Relaxed structures: Fm-3m RbI(110) on Pm-3m Sr3BiN(110)

1 cell of RbI(110) on 1 of Sr3BiN(110), with [1-10] along [001]; the film is strained by +0.7% and +0.7% in the plane and −0.4% along its normal. The learned potential PET-MAD placed the film on the substrate, for up to three pairs of terminations. DFT then relaxed up to 6 Å on each side of the interface, with the rest of the substrate held and the rest of the film rigid, and the same atoms of each slab alone.

The interface (6 Bi, 7 I, 6 N, 7 Rb and 18 Sr atoms), relaxed in r2SCAN+rVV10:
44
Lattice="5.2091 0 0 0 7.3668 0 0 0 51.84" pbc="T T F"
Sr 2.605 2.093 6.555
N 2.601 0.215 7.948
Sr 0.003 7.148 7.878
Bi 0.001 3.574 8.086
Sr 2.607 5.397 9.614
Sr 2.605 1.712 9.963
Bi 0 0 11.641
Sr 0 3.683 11.641
N 2.605 3.683 11.641
Sr 2.605 1.842 13.483
Sr 2.605 5.525 13.483
Sr 0 0 15.324
N 2.605 0 15.324
Bi 0 3.683 15.324
Sr 2.605 1.842 17.166
Sr 2.605 5.525 17.166
Bi 0 0 19.008
Sr 0 3.683 19.008
N 2.605 3.683 19.008
Sr 2.605 1.842 20.849
Sr 2.605 5.525 20.849
Sr 0 0.025 22.675
Bi 0 3.624 22.674
N 2.604 7.362 22.687
Sr 2.604 5.38 24.346
Sr 2.604 1.649 24.726
Sr 5.208 3.493 26.309
N 2.604 3.819 26.298
Bi 5.208 7.216 26.268
Sr 2.604 5.556 27.83
Rb 0.003 0.987 29.782
I 0 4.581 30.006
I 2.606 0.715 32.401
Rb 2.605 4.399 32.517
Rb 0.001 0.689 35.018
I 0.001 4.373 35.018
I 2.606 0.689 37.592
Rb 2.606 4.373 37.592
Rb 0.001 0.689 40.167
I 0.001 4.373 40.167
I 2.604 0.693 42.79
Rb 2.609 4.376 42.781
Rb 0.002 0.69 45.211
I 0.003 4.377 45.286

The strained slab of Fm-3m RbI(110) alone (7 I and 7 Rb atoms), relaxed in r2SCAN+rVV10:
14
Lattice="5.2091 0 0 0 7.3668 0 0 0 28.8" pbc="T T F"
I 0.009 4.356 6.703
Rb 5.207 0.667 6.787
I 2.6 0.669 9.218
Rb 2.607 4.355 9.207
Rb 0.002 0.684 11.828
I 0.002 4.368 11.828
I 2.607 0.684 14.403
Rb 2.607 4.368 14.403
Rb 0.002 0.684 16.978
I 0.002 4.368 16.978
I 2.606 0.688 19.6
Rb 2.61 4.372 19.592
Rb 0.003 0.685 22.022
I 0.005 4.372 22.097
